Relaxed structures: R-3c TeO3(0001) on R-3c Ga2O3(0001)

2 cells of TeO3(0001) on 2 of Ga2O3(0001), with [2-1-10] along [1-210]; the film is strained by +2.1% and +2.1% in the plane and −2.4% along its normal. The learned potential PET-MAD placed the film on the substrate, for up to three pairs of terminations. DFT then relaxed up to 6 Å on each side of the interface, with the rest of the substrate held and the rest of the film rigid, and the same atoms of each slab alone.

The interface (32 Ga, 102 O and 18 Te atoms), relaxed in r2SCAN+rVV10:
152
Lattice="4.9855 0 0 0 8.6351 0 0 0 50.4" pbc="T T F"
Ga 0 2.878 7.038
Ga 2.492 7.196 7.038
O 1.554 0.06 7.173
O 4.154 1.317 7.174
O 1.766 2.94 7.172
O 4.047 4.377 7.173
O 1.662 5.634 7.174
O 4.259 7.258 7.172
Ga 2.492 1.438 8.062
Ga 4.984 5.756 8.062
Ga 4.985 0 8.415
Ga 2.492 4.318 8.415
O 3.268 0.106 9.412
O 0.952 1.434 9.413
O 3.258 2.776 9.412
O 0.775 4.424 9.412
O 3.445 5.751 9.413
O 0.765 7.094 9.412
Ga 4.985 2.879 10.269
Ga 2.492 7.196 10.269
Ga 2.493 1.44 10.831
Ga 0 5.757 10.831
O 4.229 1.568 11.662
O 1.513 2.878 11.662
O 4.229 4.188 11.662
O 1.736 5.886 11.662
O 4.005 7.196 11.662
O 1.736 8.506 11.662
Ga 0 0 12.487
Ga 2.493 4.318 12.487
Ga 0 2.878 13.075
Ga 2.493 7.196 13.075
O 3.473 0 13.899
O 0.756 1.31 13.899
O 3.249 3.008 13.899
O 0.98 4.318 13.899
O 3.249 5.628 13.899
O 0.756 7.325 13.899
Ga 2.493 1.439 14.723
Ga 0 5.757 14.723
Ga 0 0 15.312
Ga 2.493 4.318 15.312
O 1.736 0.129 16.136
O 4.005 1.439 16.136
O 1.736 2.749 16.136
O 4.229 4.447 16.136
O 1.513 5.757 16.136
O 4.229 7.067 16.136
Ga 0 2.878 16.96
Ga 2.493 7.196 16.96
Ga 2.493 1.439 17.549
Ga 0 5.757 17.549
O 0.752 1.566 18.378
O 3.462 2.874 18.386
O 0.749 4.187 18.367
O 3.257 5.889 18.362
O 0.982 7.198 18.358
O 3.256 8.512 18.376
Ga 2.485 4.335 19.205
Ga 0.008 8.622 19.181
Ga 4.963 2.895 19.792
Ga 2.51 7.183 19.776
O 1.531 0.004 20.573
O 4.243 1.303 20.645
O 1.71 3.023 20.591
O 3.977 4.296 20.625
O 1.74 5.639 20.561
O 4.228 7.323 20.629
Ga 2.47 1.468 21.3
Ga 0.03 5.723 21.457
Ga 0.021 0.001 22.02
Ga 2.45 4.286 22.073
O 1.069 1.35 22.85
O 0.789 4.566 22.823
O 3.48 5.693 22.843
O 0.746 7.117 22.809
O 3.288 0.101 22.935
O 3.177 2.68 22.856
Ga 2.454 7.07 23.549
Te 2.465 1.493 24.175
Ga 4.945 5.517 24.257
O 1.611 6.014 25.082
O 3.894 7.021 25.07
O 1.806 8.559 25.091
O 4.06 1.478 25.224
O 1.546 2.757 25.225
O 4.192 4.175 25.267
Te 4.913 2.849 26.31
Te 2.496 7.121 26.36
O 0.642 1.386 27.358
O 0.897 4.138 27.379
O 3.152 5.69 27.423
O 0.86 7.303 27.35
O 3.364 8.457 27.412
O 3.371 2.911 27.464
Te 2.458 4.245 28.483
Te 4.964 8.598 28.472
O 1.569 0.091 29.532
O 1.544 5.567 29.54
O 4.052 1.252 29.559
O 1.772 2.821 29.575
O 4.048 4.404 29.554
O 4.298 7.148 29.55
Te 2.466 1.385 30.637
Te 4.959 5.703 30.637
O 0.854 1.468 31.698
O 3.379 2.719 31.688
O 0.674 4.282 31.708
O 3.347 5.785 31.698
O 0.887 7.037 31.688
O 3.167 8.6 31.708
Te 4.96 2.823 32.759
Te 2.467 7.141 32.759
O 4.258 1.368 33.812
O 1.554 2.927 33.829
O 4.078 4.179 33.819
O 1.765 5.685 33.812
O 4.047 7.245 33.829
O 1.585 8.497 33.819
Te 2.466 4.263 34.88
Te 4.959 8.581 34.88
O 3.347 0.029 35.942
O 0.887 1.28 35.932
O 0.854 4.346 35.942
O 3.379 5.598 35.932
O 3.167 2.843 35.952
O 0.674 7.161 35.952
Te 2.467 1.384 37.003
Te 4.96 5.702 37.003
O 4.066 1.499 38.09
O 1.578 2.704 38.1
O 4.24 4.274 38.085
O 1.575 5.817 38.081
O 4.087 7.034 38.132
O 1.782 8.575 38.12
Te 4.958 2.845 39.164
Te 2.475 7.119 39.171
O 0.687 1.387 40.236
O 0.887 4.192 40.187
O 3.403 2.891 40.304
O 3.161 5.667 40.258
O 0.883 7.255 40.29
O 3.295 8.495 40.336
Te 4.948 8.6 41.284
Te 2.446 4.205 41.365
O 4.145 4.378 42.421
O 1.722 5.808 42.434
O 4.198 7.158 42.401
O 1.804 3.086 42.624
O 1.131 0.375 42.775
O 4.724 1.099 42.836
Te 0.065 5.735 43.318

The strained slab of R-3c TeO3(0001) alone (54 O and 18 Te atoms), relaxed in r2SCAN+rVV10:
72
Lattice="4.9855 0 0 0 8.6351 0 0 0 32" pbc="T T F"
Te 2.521 0.844 6.589
O 3.414 7.571 7.017
O 4.144 1.715 7.141
O 1.329 5.429 7.233
O 1.643 2.486 7.298
O 0.118 4.886 7.362
O 1.243 8.521 7.639
Te 0.117 2.865 8.43
Te 2.268 7.072 8.496
O 3.423 3.061 9.427
O 3.195 5.711 9.517
O 3.288 8.416 9.528
O 0.582 1.413 9.594
O 0.97 4.113 9.623
O 0.761 7.145 9.685
Te 4.881 8.573 10.634
Te 2.534 4.271 10.652
O 1.511 0.106 11.703
O 4.014 1.262 11.697
O 1.844 2.828 11.715
O 4.114 4.389 11.698
O 1.593 5.562 11.744
O 4.232 7.15 11.771
Te 2.467 1.385 12.804
Te 4.96 5.703 12.804
O 0.855 1.468 13.866
O 3.381 2.719 13.856
O 0.675 4.282 13.876
O 3.348 5.785 13.866
O 0.888 7.037 13.856
O 3.168 8.6 13.876
Te 4.961 2.823 14.927
Te 2.468 7.141 14.927
O 4.259 1.368 15.98
O 1.555 2.927 15.997
O 4.079 4.179 15.986
O 1.766 5.685 15.98
O 4.048 7.245 15.997
O 1.586 8.497 15.986
Te 2.467 4.263 17.048
Te 4.96 8.581 17.048
O 3.348 0.029 18.11
O 0.888 1.28 18.099
O 3.168 2.843 18.12
O 0.855 4.346 18.11
O 3.381 5.598 18.099
O 0.675 7.16 18.12
Te 2.468 1.384 19.17
Te 4.961 5.702 19.17
O 1.576 5.817 20.249
O 4.067 1.499 20.258
O 1.579 2.704 20.268
O 4.242 4.274 20.253
O 4.088 7.034 20.299
O 1.783 8.575 20.287
Te 4.96 2.845 21.332
Te 2.476 7.118 21.338
O 0.688 1.387 22.404
O 0.888 4.192 22.355
O 3.162 5.666 22.426
O 3.404 2.891 22.472
O 0.884 7.254 22.458
O 3.296 8.495 22.504
Te 2.447 4.205 23.533
Te 4.949 8.6 23.451
O 4.146 4.378 24.588
O 1.724 5.808 24.602
O 4.199 7.157 24.568
O 1.805 3.086 24.792
O 1.132 0.375 24.942
O 4.725 1.099 25.004
Te 0.066 5.735 25.486
